Relaxed structures: amorphous SiO2/HfO2 with an oxide layer of 75% W and 25% Mg

Each slab has the added oxide between SiO2 below and HfO2 above. Learned potentials melted, quenched and relaxed it. DFT then relaxed only its middle, for up to 12 steps.

A slab (Hf24Mg2O116Si24W6), relaxed in r2SCAN:
172
Lattice="10.5 0 0 0 10.5 0 0 0 30" pbc="T T F"
O 4.976 3.59 5.223
O 7.311 4.863 5.274
O 5.118 6.359 5.283
O 6.064 8.851 5.335
O 5.819 0.955 5.424
O 8.697 2.614 5.529
O 8.28 0.032 5.556
O 0.345 1.408 5.602
O 3.318 1.573 5.701
Si 5.746 4.946 5.739
O 3.46 8.271 5.938
Si 4.845 2.131 5.975
O 9.864 5.05 6.032
Si 5.002 7.804 6.013
Si 6.719 10.214 5.96
Si 9.296 1.217 6.105
Si 8.514 4.124 6.087
Si 1.825 1.175 6.279
O 1.703 10.051 6.285
O 1.164 7.209 6.49
Si 2.095 8.552 6.765
Si 0.31 5.913 7.064
O 5.679 4.941 7.372
O 5.481 2.404 7.485
O 1.847 2.175 7.567
O 7.958 3.794 7.583
O 5.318 7.782 7.613
O 6.62 9.999 7.597
O 9.252 0.925 7.735
O 1.253 4.799 7.797
Si 6.4 3.652 8.056
O 9.771 6.56 8.089
O 2.117 8.838 8.363
Si 1.799 3.466 8.546
Si 5.643 9.071 8.546
O 8.858 8.914 8.764
O 4.357 10.012 8.864
Si 8.967 0.043 9.07
O 3.226 4.054 9.205
Si 9.488 7.512 9.338
Si 2.896 9.68 9.49
O 6.432 3.714 9.617
O 0.969 2.804 9.839
O 10.33 0.283 9.909
O 2.373 0.61 10.005
O 7.748 0.597 9.99
O 6.087 8.545 10
O 4.789 6.375 10.184
O 0.372 7.643 10.162
O 8.449 6.695 10.262
Si 3.762 5.1 10.367
Si 0.967 1.283 10.47
O 2.73 8.625 10.706
O 2.397 5.905 10.785
Si 1.733 7.371 10.997
Si 5.443 7.559 11.13
Si 6.288 3.756 11.206
O 4.706 4.216 11.413
Si 7.311 0.85 11.572
O 6.521 2.275 11.745
Si 8.001 6.252 11.744
O 7.488 4.71 11.784
O 0.789 1.107 12.096
O 6.657 7.057 12.093
O 6.414 10.228 12.184
O 4.491 8.076 12.342
O 8.709 1.029 12.394
O 1.278 7.397 12.54
O 9.171 6.708 12.787
Si 10.069 0.426 12.949
O 2.396 3.537 12.861
O 10.034 9.291 12.959
Mg 4.771 9.948 13.001
Si 10.357 7.721 13.234
O 3.92 1.176 13.405
W 3.543 2.832 13.908
O 5.011 3.904 14.067
Mg 4.79 7.212 14.082
O 10.232 0.882 14.537
O 7.791 3.8 14.735
O 0.237 7.421 14.804
O 5.294 9.062 14.79
O 6.124 6.104 14.96
O 3.069 7 15.105
O 2.217 9.569 15.096
O 8.089 9.856 15.357
W 6.404 4.427 15.489
O 2.808 2.84 15.604
W 1.769 8.036 15.702
W 6.52 9.458 16.052
W 9.904 0.364 16.289
O 5.255 3.03 16.365
O 10.341 9.212 16.559
O 6.053 0.394 16.99
O 0.727 1.159 17.196
O 6.956 4.71 17.215
O 6.663 8.153 17.246
O 8.58 1.033 17.343
W 3.707 2.964 17.342
O 2.008 7.969 17.525
O 2.54 4.253 17.847
O 3.189 1.402 17.916
Hf 7.155 0.784 18.819
O 4.888 3.356 18.877
O 8.178 9.567 19.022
O 8.134 6.351 19.107
Hf 1.27 1.097 19.23
O 0.003 2.887 19.209
Hf 6.861 4.68 19.231
O 5.546 6.346 19.206
O 0.208 9.812 19.202
O 7.549 2.749 19.268
O 5.682 9.804 19.321
O 0.573 6.296 19.361
Hf 6.904 7.999 19.415
Hf 1.475 8.248 19.456
Hf 1.369 4.4 19.603
O 2.595 10.155 19.844
O 2.379 2.524 20.193
O 3.151 7.84 20.446
O 3.028 4.866 20.632
Hf 9.155 2.74 20.725
Hf 9.436 6.306 20.709
Hf 4.32 9.746 20.721
Hf 9.362 9.774 20.737
O 8.131 0.915 20.755
Hf 4.206 2.976 20.77
O 8.262 4.588 20.83
Hf 4.375 6.315 20.792
O 8.254 8.016 21.002
O 0.182 1.065 21.141
O 5.059 1.154 21.132
O 5.567 4.536 21.19
O 0.295 8.106 21.203
O 5.574 8.064 21.229
O 0.225 4.541 21.273
O 4.309 2.83 22.878
O 9.56 2.825 22.877
O 4.311 6.322 22.872
O 9.559 6.327 22.872
O 4.309 9.839 22.87
O 9.557 9.838 22.869
O 1.585 2.828 23.076
O 6.835 2.824 23.066
O 1.582 6.325 23.07
O 6.833 6.321 23.073
O 1.582 9.829 23.066
O 6.831 9.824 23.07
Hf 0.466 1.078 23.361
Hf 5.716 1.075 23.358
Hf 0.468 4.574 23.364
Hf 5.716 4.571 23.363
Hf 0.469 8.078 23.356
Hf 5.722 8.073 23.36
Hf 3.053 2.826 24.463
Hf 8.3 2.822 24.459
Hf 3.054 6.325 24.455
Hf 8.304 6.322 24.458
Hf 3.053 9.829 24.453
Hf 8.304 9.826 24.455
O 4.342 1.078 24.832
O 9.591 1.074 24.833
O 4.344 4.576 24.836
O 9.592 4.577 24.832
O 4.346 8.078 24.825
O 9.596 8.079 24.826
O 1.9 1.075 24.887
O 7.149 1.075 24.884
O 1.903 4.579 24.89
O 7.152 4.57 24.888
O 1.907 8.077 24.878
O 7.157 8.073 24.884

A slab (Hf24Mg2O116Si24W6), relaxed in r2SCAN:
172
Lattice="10.5 0 0 0 10.5 0 0 0 31" pbc="T T F"
O 4.485 0.013 5.218
O 4.401 7.62 5.281
O 4.502 2.638 5.765
Si 3.951 9.093 5.817
O 2.312 8.982 5.859
O 3.802 5.15 5.96
Si 5.057 1.201 6.215
O 6.688 1.162 6.38
O 2.048 3.235 6.593
Si 3.596 3.694 6.609
Si 4.222 6.594 6.562
O 0.42 6.954 6.995
Si 1.615 8.083 7.068
O 10.227 4.294 7.218
O 8.996 0.065 7.267
O 5.656 6.439 7.304
O 4.698 9.013 7.281
O 8.428 6.353 7.494
O 2.917 7.122 7.476
Si 7.608 0.792 7.696
O 4.47 0.941 7.733
Si 0.862 3.185 7.693
Si 9.959 5.845 7.734
O 0.477 1.61 7.876
O 0.916 9.347 7.869
Si 10.395 0.1 8.13
O 4.059 3.789 8.156
Si 6.963 6.134 8.196
Si 5.059 10.08 8.429
O 6.933 4.547 8.487
O 8.03 2.126 8.568
O 6.671 10.283 8.595
O 1.39 3.783 9.12
O 10.25 5.899 9.291
Si 3.021 3.64 9.408
Si 7.648 3.423 9.507
O 6.897 6.934 9.626
O 10.239 0.166 9.71
O 4.217 9.72 9.763
O 3.116 2.154 10.044
O 8.817 8.642 10.087
O 9.125 3.544 10.205
O 3.444 4.724 10.53
Si 7.882 7.537 10.773
O 6.689 3.462 10.865
Si 10.343 5.972 10.873
Si 9.412 9.945 10.864
O 1.054 6.997 11.122
O 0.709 2.075 11.348
Si 3.773 9.68 11.327
Si 2.307 1.854 11.426
O 8.871 6.405 11.405
Si 10.052 3.209 11.514
O 8.367 0.353 11.582
O 0.295 4.656 11.713
O 2.694 0.324 11.754
O 3.143 8.266 11.797
O 7.133 8.194 12.033
O 0.034 9.362 11.967
Si 3.48 4.467 12.135
O 5.132 9.854 12.138
Si 2.09 7.182 12.325
O 2.865 3.002 12.456
Si 6.438 3.708 12.464
O 5.006 4.498 12.675
O 9.201 2.896 12.834
O 2.809 5.791 12.792
Si 6.196 9.058 13.041
O 6.445 2.247 13.188
Mg 8.26 1.177 13.269
O 7.294 4.792 13.367
O 1.276 7.486 13.71
W 0.061 9.408 13.811
O 5.587 7.882 13.971
O 6.803 10.293 13.961
O 9.976 0.522 14.083
O 4.187 0.704 14.319
Mg 8.886 3.994 14.364
O 9.256 8.481 14.372
Hf 6.23 6.151 14.607
W 5.708 1.257 14.815
O 2.537 4.277 14.904
O 1.545 9.646 15.025
Hf 1.523 6.058 15.347
O 7.845 1.823 15.427
O 5.213 3.019 15.358
O 10.02 5.433 15.377
O 7.687 6.829 15.718
O 4.81 5.684 15.827
O 2.948 7.481 16.004
O 7.837 4.341 16.087
W 3.725 3.857 16.245
Si 8.679 5.725 16.344
O 5.839 0.514 16.487
O 0.562 7.401 16.68
W 1.921 8.976 16.671
O 9.928 3.072 16.753
O 3.154 2.393 16.876
W 8.368 2.449 17.056
O 2.397 5.253 17.094
O 3.334 9.89 17.235
O 0.7 9.903 17.596
Hf 3.977 6.496 17.734
O 5.318 7.935 17.741
O 4.701 4.453 17.928
O 8.923 5.957 17.959
O 8.866 1.081 18.15
Hf 5.207 9.897 18.064
O 1.038 1.823 18.341
O 7.343 3.346 18.452
O 2.197 7.772 18.492
Hf 0.267 6.888 18.678
O 0.433 4.741 18.805
O 9.681 8.562 19.034
O 4.841 1.205 19.181
Hf 10.486 0.234 19.308
O 6.814 10.011 19.344
W 1.205 3.259 19.422
O 2.925 3.43 19.358
Hf 4.962 3.19 19.606
Hf 7.824 4.937 19.594
O 3.888 6.524 19.905
O 7.37 6.961 20.023
O 4.404 9.173 20.003
Hf 8.14 8.848 20.221
O 6.005 4.945 20.39
Hf 2.601 8.319 20.456
O 0.246 1.934 20.602
O 0.775 6.957 20.7
O 1.272 9.804 20.665
Hf 5.535 7.01 20.93
Hf 5.566 0.266 20.97
O 6.215 2.26 21.012
O 8.901 4.155 20.996
O 9.171 10.425 21.008
O 1.209 4.088 21.272
O 4.06 3.464 21.485
O 6.518 8.902 21.714
O 3.783 0.65 21.841
O 9.104 8.066 22.007
Hf 10.15 3.033 22.207
O 3.487 8.004 22.254
Hf 2.763 4.512 22.626
Hf 10.363 6.5 22.716
Hf 5.521 2.873 22.844
O 6.123 6.626 22.826
Hf 10.115 9.866 22.788
O 6.342 0.826 22.977
O 1.797 6.197 23.121
Hf 2.7 1.106 23.357
O 9.89 4.53 23.403
Hf 7.563 8.149 23.438
O 9.849 1.362 23.499
O 1.948 3.034 23.529
O 4.582 4.658 23.631
O 7.37 3.237 23.694
O 1.415 10.161 23.66
O 0.328 8.072 23.908
Hf 2.42 8.23 23.912
O 8.626 6.571 24.144
O 8.505 9.828 24.055
O 4.417 1.848 24.18
Hf 8.138 1.487 24.615
O 3.537 9.962 24.612
Hf 5.456 10.413 24.594
Hf 5.224 6.371 24.654
Hf 8.262 4.614 24.829
O 6.022 8.441 24.764
O 3.47 7.102 25.156
O 6.608 5.372 25.628
O 8.861 2.958 25.733
O 6.696 0.794 25.784

A slab (Hf24Mg2O116Si24W6), relaxed in r2SCAN:
172
Lattice="10.5 0 0 0 10.5 0 0 0 30" pbc="T T F"
O 0.985 2.749 5.16
O 1.237 5.369 5.286
O 4.037 5.784 5.357
O 2.121 0.061 5.533
O 10.129 0.573 5.534
O 2.299 7.861 5.511
O 9.185 4.072 5.742
O 6.572 4.59 5.845
Si 2.515 6.272 5.834
O 8.583 8.67 5.839
Si 1.067 1.28 5.869
O 7.373 2.01 5.921
Si 0.334 4.105 5.857
O 6.233 7.219 5.905
Si 5.492 5.781 6.171
Si 7.741 3.559 6.373
Si 1.964 9.177 6.408
Si 9.562 9.841 6.447
O 6.373 9.893 6.378
Si 7.108 8.425 6.538
Si 7.122 0.737 6.937
O 0.416 9.106 6.958
O 1.441 1.63 7.438
O 8.574 0.166 7.464
O 0.587 4.054 7.457
O 2.531 6.176 7.452
O 5.068 5.57 7.732
O 2.905 9.26 7.734
O 7.752 3.458 8.029
O 3.155 3.699 8.002
O 7.347 8.009 8.097
O 6.284 1.317 8.193
Si 1.657 3.068 8.174
Si 3.575 5.255 8.286
Si 6.956 2.504 9.104
Si 2.681 9.434 9.358
Si 7.831 8.108 9.589
O 1.381 2.834 9.745
O 2.702 0.522 9.835
O 1.237 8.836 9.82
O 5.939 3.464 9.932
O 3.398 5.518 9.859
O 9.177 8.94 9.918
O 7.993 6.573 10.075
O 3.794 8.64 10.211
O 7.81 1.723 10.266
O 6.608 8.875 10.31
O 0.173 0.602 10.504
Si 1.552 1.432 10.525
Si 0.005 9.479 10.66
Si 5.981 3.831 11.529
Si 3.348 5.37 11.464
Si 8.069 6.194 11.652
Si 7.558 1.432 11.855
O 7.058 4.969 11.897
Si 3.69 8.429 11.853
Si 6.608 8.952 11.914
O 4.54 4.385 11.96
O 2.03 4.581 12.017
O 1.842 1.858 12.122
O 3.394 6.832 12.107
O 6.367 2.453 12.31
O 9.498 6.034 12.282
O 10.459 9.25 12.267
O 7.201 10.412 12.299
O 7.59 7.699 12.37
O 5.161 8.706 12.508
O 2.658 9.404 12.495
O 8.919 1.773 12.636
Si 1.687 3.309 12.922
Mg 9.574 7.759 13.031
Mg 1.372 10.401 13.369
O 0.198 3.431 13.516
Si 9.693 2.231 13.959
O 2.662 3.236 14.272
O 0.118 1.034 14.54
O 8.703 7.791 14.765
O 8.647 2.746 15.067
O 6.144 4.065 15.239
O 2.083 10.332 15.373
O 3.649 5.601 15.533
W 2.852 4.156 15.88
O 7.024 9.73 16.083
W 7.5 3.727 16.199
O 8.636 5.152 16.191
W 8.645 8.485 16.343
O 9.529 10.119 16.346
O 1.197 4.654 16.413
W 0.801 0.322 16.457
O 4.707 0.741 16.873
O 10.176 7.572 17.013
O 7.467 1.793 17.074
O 3.776 3.276 17.156
W 6.321 0.357 17.3
O 0.944 1.929 17.252
O 7.538 7.617 17.428
Hf 10.183 5.509 17.483
O 4.313 8.455 17.536
O 1.084 9.675 17.814
O 6.925 4.02 17.933
O 3.466 6.121 18.733
O 9.642 3.981 18.756
O 1.093 6.126 18.792
O 6.495 9.721 18.77
O 5.937 1.58 19.086
Hf 3.991 2.493 19.087
W 4.119 7.735 19.061
Hf 0.45 8.104 19.128
O 9.211 9.219 19.068
O 9.374 1.492 19.244
O 9.179 6.605 19.153
O 2.416 1.139 19.26
Hf 7.741 2.712 19.316
O 5.869 6.994 19.408
Hf 0.72 2.547 19.49
O 2.433 3.711 19.461
Hf 7.656 7.98 19.538
O 2.416 8.378 19.659
O 4.964 3.87 20.121
O 4.429 9.284 20.446
Hf 2.192 5.489 20.465
O 7.68 4.2 20.638
Hf 9.349 0.046 20.682
Hf 5.933 0.153 20.692
Hf 9.436 5.301 20.707
Hf 5.884 5.424 20.749
O 0.568 9.446 20.744
Hf 2.493 10.278 20.71
O 0.541 4.112 20.892
O 7.581 9.399 21.03
O 4.158 1.293 21.106
O 0.615 1.402 21.15
O 7.597 1.477 21.096
O 0.565 6.709 21.135
O 4.035 6.418 21.174
O 7.672 6.664 21.184
O 2.358 0.219 22.796
O 5.867 0.223 22.794
O 9.368 0.222 22.789
O 2.356 5.471 22.798
O 5.865 5.476 22.794
O 9.362 5.475 22.8
O 2.361 2.744 22.996
O 5.863 2.747 22.986
O 9.361 2.75 22.987
O 2.37 7.996 22.993
O 5.87 7.999 22.984
O 9.373 7.997 22.992
Hf 0.609 1.629 23.279
Hf 4.113 1.632 23.281
Hf 7.615 1.631 23.275
Hf 0.619 6.88 23.286
Hf 4.119 6.883 23.279
Hf 7.619 6.882 23.28
Hf 2.361 4.215 24.381
Hf 5.864 4.217 24.375
Hf 9.362 4.215 24.381
Hf 2.371 9.465 24.381
Hf 5.872 9.465 24.376
Hf 9.372 9.468 24.377
O 4.116 0.256 24.749
O 7.624 0.256 24.744
O 4.112 5.507 24.747
O 0.614 0.254 24.75
O 0.608 3.063 24.808
O 4.115 3.067 24.806
O 7.611 3.066 24.804
O 0.613 5.504 24.758
O 7.61 5.508 24.753
O 0.624 8.312 24.813
O 4.126 8.315 24.808
O 7.619 8.316 24.805

A slab (Hf24Mg2O116Si24W6), relaxed in r2SCAN:
172
Lattice="10.5 0 0 0 10.5 0 0 0 30" pbc="T T F"
O 5.09 1.649 5.212
O 2.459 2.173 5.227
O 3.092 10.142 5.194
O 7.808 2.2 5.477
O 2.63 7.328 5.501
Si 3.602 1.123 5.697
O 6.095 4.151 5.738
O 10.441 2.784 5.792
Si 6.279 2.517 5.929
O 2.141 4.635 5.885
O 0.182 6.115 5.947
O 9.418 0.23 5.955
Si 3.26 8.761 6.045
Si 1.507 3.139 6.124
Si 9.194 1.832 6.253
Si 1.749 6.162 6.277
O 4.846 8.746 6.268
O 8.343 5.433 6.384
O 9.32 8.074 6.512
Si 6.777 5.261 6.729
O 6.265 6.781 6.684
O 7.219 9.412 6.807
Si 9.443 6.507 6.883
Si 8.832 9.543 6.908
Si 6.088 8.315 7.174
O 3.617 1.126 7.328
O 6.202 2.205 7.527
O 2.619 8.9 7.522
O 1.699 2.822 7.719
O 8.988 1.961 7.878
O 1.749 6.509 7.885
O 6.53 4.688 8.229
Si 3.077 2.262 8.355
O 9.324 9.931 8.406
O 4.138 3.494 8.455
O 9.465 6.393 8.515
Si 5.746 3.326 8.606
Si 2.61 7.685 8.597
O 5.972 8.357 8.807
O 3.969 6.852 8.911
Si 9.217 0.9 9.089
O 2.917 1.659 9.82
Si 5.197 7.388 9.817
O 0.063 1.141 9.968
O 7.979 0.977 10.127
O 6.057 2.938 10.116
Si 9.568 6.334 10.137
O 1.979 7.873 10.089
O 6.002 6.167 10.406
O 0.522 5.688 10.465
O 8.408 5.473 10.903
O 9.501 7.818 10.859
O 4.899 8.384 11.045
Si 1.7 6.59 11.144
Si 3.119 1.61 11.411
Si 0.268 0.902 11.567
Si 6.966 5.74 11.625
O 3.777 0.162 11.687
Si 7.907 0.951 11.749
Si 5.769 3.009 11.697
O 2.914 5.867 11.831
O 0.423 9.825 11.903
O 1.622 1.672 12.049
O 4.187 2.701 11.971
Si 10.267 8.377 12.203
Si 4.266 9.246 12.184
O 7.528 9.955 12.203
O 9.391 1.398 12.294
O 6.726 1.876 12.34
O 6.288 4.421 12.279
O 0.936 7.275 12.48
O 6.984 6.884 12.773
O 3.169 8.434 13.043
O 9.351 8.432 13.534
Hf 7.409 8.613 13.57
O 5.206 9.466 13.576
Mg 2.686 6.532 13.662
O 2.595 0.15 14.688
O 8.161 3.349 14.814
W 3.641 9.307 14.816
O 3.816 5.355 15.023
O 2.67 7.86 15.332
O 8.723 0.56 15.441
O 6.981 9.174 15.5
O 5.664 1.088 15.692
O 0.811 4.757 15.993
W 7.082 0.315 16.323
O 0.926 1.958 16.315
O 8.008 5.674 16.342
W 7.788 3.839 16.379
O 5.867 4.04 16.409
Hf 10.432 0.236 16.451
O 0.838 9.094 16.62
O 4.2 9.417 16.566
W 4.227 4.972 16.682
O 5.584 6.59 16.852
O 3.01 3.555 16.954
W 1.071 3.573 17.189
O 3.072 6.294 17.341
O 7.509 2.16 17.354
O 9.456 3.65 17.409
Hf 2.459 8.399 17.526
Mg 4.409 0.535 17.71
O 8.378 7.976 17.664
W 7.121 6.67 17.792
O 6.418 10.285 17.957
O 9.321 0.168 18.063
O 2.592 10.342 18.429
O 1.426 4.627 18.803
O 4.507 4.778 18.835
O 7.214 5.195 18.826
Hf 9.008 2.183 18.935
O 0.53 2.308 18.909
O 1.321 7.473 18.896
O 6.454 7.817 19.163
O 3.774 7.88 19.264
Hf 7.992 9.366 19.283
O 4.457 1.504 19.443
Hf 2.958 6.037 19.462
O 7.813 0.863 19.913
Hf 2.738 0.596 20.258
O 9.336 8.469 20.316
O 9.262 3.482 20.404
Hf 0.645 3.869 20.564
Hf 5.8 4.704 20.57
Hf 5.917 0.901 20.698
Hf 0.605 7.931 20.685
Hf 5.176 8.001 20.765
O 4.303 9.938 20.907
O 1.439 5.966 21.047
O 4.268 6.074 21.023
O 1.962 2.461 21.108
O 6.442 2.803 21.082
O 6.78 9.458 21.065
O 1.621 9.581 21.084
O 6.823 6.198 21.214
O 5.658 0.848 22.799
O 0.409 0.853 22.787
O 0.404 4.348 22.788
O 5.654 4.343 22.801
O 5.655 7.839 22.8
O 0.406 7.85 22.789
O 2.938 0.847 22.983
O 8.187 0.846 22.993
O 8.181 4.343 23.001
O 2.934 4.352 22.985
O 8.184 7.845 22.996
O 2.936 7.85 22.985
Hf 1.82 2.599 23.266
Hf 7.07 2.593 23.288
Hf 1.819 6.1 23.269
Hf 7.069 6.094 23.287
Hf 1.821 9.6 23.269
Hf 7.073 9.595 23.283
Hf 4.404 0.846 24.38
Hf 9.662 0.847 24.378
Hf 4.403 4.347 24.381
Hf 9.661 4.344 24.38
Hf 4.403 7.846 24.381
Hf 9.66 7.846 24.379
O 0.457 2.599 24.745
O 0.456 6.097 24.746
O 0.455 9.601 24.744
O 3.257 2.599 24.796
O 5.699 2.593 24.76
O 8.514 2.593 24.813
O 3.257 6.1 24.8
O 5.7 6.092 24.76
O 8.515 6.097 24.809
O 3.256 9.598 24.803
O 5.699 9.596 24.75
O 8.513 9.597 24.809

A slab (Hf24Mg2O116Si24W6), relaxed in r2SCAN:
172
Lattice="10.5 0 0 0 10.5 0 0 0 30" pbc="T T F"
O 4.387 8.602 5.185
O 2.157 7.042 5.325
O 7.006 9.18 5.35
O 1.742 9.541 5.403
O 4.971 0.527 5.595
O 9.665 8.575 5.612
Si 2.89 8.423 5.76
Si 5.517 9.542 5.901
O 5.868 2.868 6.039
O 10.315 5.756 6.004
O 10.125 0.453 6.132
O 2.182 4.626 6.064
O 7.888 6.806 6.108
O 8.047 4.34 6.209
Si 8.16 8.385 6.183
Si 0.329 9.527 6.222
O 3.144 2.26 6.348
Si 1.388 6 6.302
Si 4.702 1.822 6.506
O 0.4 2.81 6.523
Si 8.85 5.644 6.673
Si 1.938 3.24 6.827
Si 7.188 3.207 6.931
Si 9.874 1.693 7.104
O 8.286 2.009 7.087
O 3.113 8.473 7.377
O 5.635 9.435 7.515
O 1.496 6.551 7.833
O 8.072 8.752 7.778
O 0.643 9.047 7.76
O 4.987 1.571 8.099
O 8.966 5.626 8.296
Si 1.843 8.073 8.301
O 1.97 3.516 8.412
O 6.578 3.609 8.401
O 10.328 1.296 8.589
Si 6.776 9.222 8.642
Si 5.471 2.67 9.208
O 7.293 0.041 9.438
O 2.045 0.361 9.518
O 4.163 3.42 9.793
O 6.229 8.225 9.832
O 2.156 8.273 9.84
Si 0.776 1.281 9.916
Si 2.569 3.627 9.879
Si 9.236 5.548 9.887
O 4.27 9.822 10.131
O 0.061 6.4 10.335
Si 2.699 9.712 10.397
O 6.099 2.016 10.532
O 9.465 4.044 10.527
O 2.387 5.095 10.489
O 1.54 2.577 10.601
O 7.975 6.131 10.77
Si 6.97 0.708 10.892
Si 5.336 8.954 10.993
O 0.02 0.528 11.108
Si 1.266 5.884 11.327
O 8.175 1.196 11.791
O 6.205 10.068 11.772
O 4.516 8.01 12.029
O 2.462 9.592 12.007
Si 9.821 3.938 12.15
O 2.004 7.008 12.174
Si 9.658 0.983 12.416
O 0.59 4.893 12.405
W 7.588 6.201 12.602
Si 3.003 8.171 12.606
O 5.936 5.852 12.719
O 10.104 2.51 12.784
O 8.566 4.625 12.939
O 7.905 7.922 12.937
O 9.787 0.019 13.644
O 2.914 8.127 14.235
Mg 8.903 8.985 14.239
O 0.054 7.716 14.398
O 7.803 6.22 14.803
O 7.349 0.95 14.854
O 1.668 4.777 15.062
W 1.452 8.004 15.399
O 7.546 3.655 15.638
O 5.017 9.962 15.657
O 1.103 9.611 15.965
W 7.518 1.931 16.227
W 8.092 5.37 16.305
O 8.638 9.346 16.28
O 9.808 4.649 16.621
W 1.298 4.568 16.704
O 1.117 6.799 16.73
Mg 10.186 0.011 16.845
O 3.178 8.148 16.93
O 1.663 2.825 16.964
O 9.095 1.614 17.096
W 4.29 9.601 17.142
O 3.046 0.4 17.273
O 6.104 1.694 17.279
O 6.657 5.53 17.333
O 8.792 6.946 17.276
Si 7.928 8.392 17.34
O 6.31 8.197 17.371
O 2.832 5.193 17.559
O 0.464 0.39 18.678
Hf 2.244 1.643 18.713
Hf 2.337 6.818 18.667
O 0.557 5.554 18.847
O 5.055 10.223 18.767
O 8.286 8.598 18.933
O 7.748 3.073 19.103
Hf 6.001 6.915 19.088
O 0.796 8.144 19.109
O 7.736 0.55 19.195
O 4.099 2.508 19.184
O 0.654 2.871 19.241
O 4.121 7.778 19.221
Hf 6.026 1.627 19.426
Hf 9.43 1.709 19.422
Hf 9.603 6.896 19.493
O 7.736 6.106 19.697
O 5.366 5.258 19.84
O 2.62 0.173 20.161
O 2.607 5.426 20.315
Hf 0.85 9.576 20.538
Hf 4.083 4 20.625
Hf 0.834 4.336 20.599
Hf 7.8 4.323 20.649
Hf 4.256 9.384 20.594
Hf 7.785 9.667 20.666
O 6.126 8.159 20.849
O 9.602 0.249 20.858
O 9.649 5.44 20.938
O 5.93 0.255 20.971
O 2.382 2.95 21.142
O 6.011 3.023 21.069
O 9.386 2.957 21.087
O 9.521 8.209 21.09
O 2.485 8.352 21.156
O 0.743 4.124 22.741
O 4.243 4.125 22.742
O 7.745 4.121 22.741
O 0.751 9.375 22.736
O 4.25 9.37 22.737
O 7.745 9.373 22.74
O 0.744 1.598 22.934
O 4.247 1.596 22.928
O 7.742 1.596 22.932
O 0.741 6.847 22.935
O 4.244 6.845 22.938
O 7.748 6.843 22.929
Hf 2.495 2.714 23.221
Hf 5.993 2.715 23.223
Hf 9.492 2.713 23.223
Hf 2.494 7.961 23.22
Hf 5.997 7.961 23.221
Hf 9.494 7.963 23.22
Hf 0.746 0.126 24.321
Hf 4.247 0.126 24.319
Hf 7.743 0.128 24.323
Hf 0.739 5.376 24.326
Hf 4.241 5.375 24.328
Hf 7.744 5.377 24.325
O 2.498 1.272 24.744
O 9.492 1.276 24.75
O 2.492 4.08 24.697
O 5.991 4.083 24.698
O 9.492 4.083 24.696
O 5.997 6.524 24.748
O 2.499 9.33 24.692
O 5.998 9.333 24.694
O 9.498 9.336 24.688
O 5.992 1.276 24.751
O 2.488 6.522 24.75
O 9.49 6.528 24.756
